Relaxed structures from a DFT study of rutile TiO2 with 2 Al for Ti and 1 O vacancy in 8 formula units; lowest arrangement found, (110) film at -2% biaxial strain

They can include metastable forms, forms that only their symmetry keeps from distorting, and reference structures, such as a clean host or a free molecule. Many lattices were held, and may come from another functional. Learned potentials proposed many of the starting structures, and made any amorphous part.

A crystal, started in the rutile structure (Al2Ti6O15), relaxed in PBEsol while clamped as a (110) film:
{"group": "Cm", "cell": {"a": 13.273, "b": 6.198, "c": 6.644, "beta": 119.47}, "sites": [["Al", "2a", 0.3661, 0.5, 0.3642], ["Al", "2a", 0.3939, 0, 0.9137], ["O", "2a", 0.0043, 0.5, 0.2094], ["O", "2a", 0.2507, 0.5, 0.0509], ["O", "2a", 0.252, 0.5, 0.4495], ["O", "2a", 0.2532, 0, 0.9033], ["O", "2a", 0.4889, 0.5, 0.6861], ["O", "2a", 0.4936, 0.5, 0.2996], ["O", "2a", 0.4969, 0, 0.8041], ["O", "4b", 0.1249, 0.2998, 0.6199], ["O", "4b", 0.1295, 0.1915, 0.1233], ["O", "4b", 0.3683, 0.1974, 0.367], ["O", "4b", 0.3764, 0.2953, 0.8709], ["Ti", "2a", 0.0998, 0, 0.6194], ["Ti", "2a", 0.1299, 0.5, 0.1642], ["Ti", "2a", 0.2512, 0.5, 0.7731], ["Ti", "2a", 0.2524, 0, 0.1757], ["Ti", "2a", 0.4948, 0, 0.5291], ["Ti", "2a", 0.4981, 0.5, 0.0195]]}

A crystal, started in the rutile structure (Al2Ti6O15), relaxed in r2SCAN+rVV10 while clamped as a (110) film:
{"group": "Cm", "cell": {"a": 13.269, "b": 6.19, "c": 6.604, "beta": 119.23}, "sites": [["Al", "2a", 0.3662, 0.5, 0.3649], ["Al", "2a", 0.3937, 0, 0.913], ["O", "2a", 0.0033, 0.5, 0.2083], ["O", "2a", 0.2511, 0.5, 0.052], ["O", "2a", 0.2523, 0.5, 0.4499], ["O", "2a", 0.2537, 0, 0.9044], ["O", "2a", 0.4893, 0.5, 0.6861], ["O", "2a", 0.4923, 0.5, 0.2986], ["O", "2a", 0.4975, 0, 0.8053], ["O", "4b", 0.1251, 0.2995, 0.6191], ["O", "4b", 0.1293, 0.1913, 0.1251], ["O", "4b", 0.3683, 0.198, 0.3688], ["O", "4b", 0.3761, 0.2943, 0.8698], ["Ti", "2a", 0.1004, 0, 0.6185], ["Ti", "2a", 0.1299, 0.5, 0.1632], ["Ti", "2a", 0.2515, 0.5, 0.7711], ["Ti", "2a", 0.2526, 0, 0.178], ["Ti", "2a", 0.4948, 0, 0.5274], ["Ti", "2a", 0.4977, 0.5, 0.0177]]}

A crystal, started in the rutile structure (Al2Ti6O15), relaxed in LDA while clamped as a (110) film:
{"group": "Cm", "cell": {"a": 13.165, "b": 6.15, "c": 6.559, "beta": 119.35}, "sites": [["Al", "2a", 0.3659, 0.5, 0.3648], ["Al", "2a", 0.3938, 0, 0.9128], ["O", "2a", 0.004, 0.5, 0.2109], ["O", "2a", 0.2503, 0.5, 0.0509], ["O", "2a", 0.252, 0.5, 0.4513], ["O", "2a", 0.2531, 0, 0.9028], ["O", "2a", 0.4888, 0.5, 0.688], ["O", "2a", 0.4927, 0.5, 0.2988], ["O", "2a", 0.4987, 0, 0.8066], ["O", "4b", 0.125, 0.2994, 0.6192], ["O", "4b", 0.1296, 0.1915, 0.1249], ["O", "4b", 0.3683, 0.1979, 0.3685], ["O", "4b", 0.3762, 0.2947, 0.87], ["Ti", "2a", 0.0999, 0, 0.6191], ["Ti", "2a", 0.1296, 0.5, 0.1618], ["Ti", "2a", 0.2514, 0.5, 0.7699], ["Ti", "2a", 0.2524, 0, 0.1771], ["Ti", "2a", 0.4952, 0, 0.5266], ["Ti", "2a", 0.4981, 0.5, 0.0174]]}
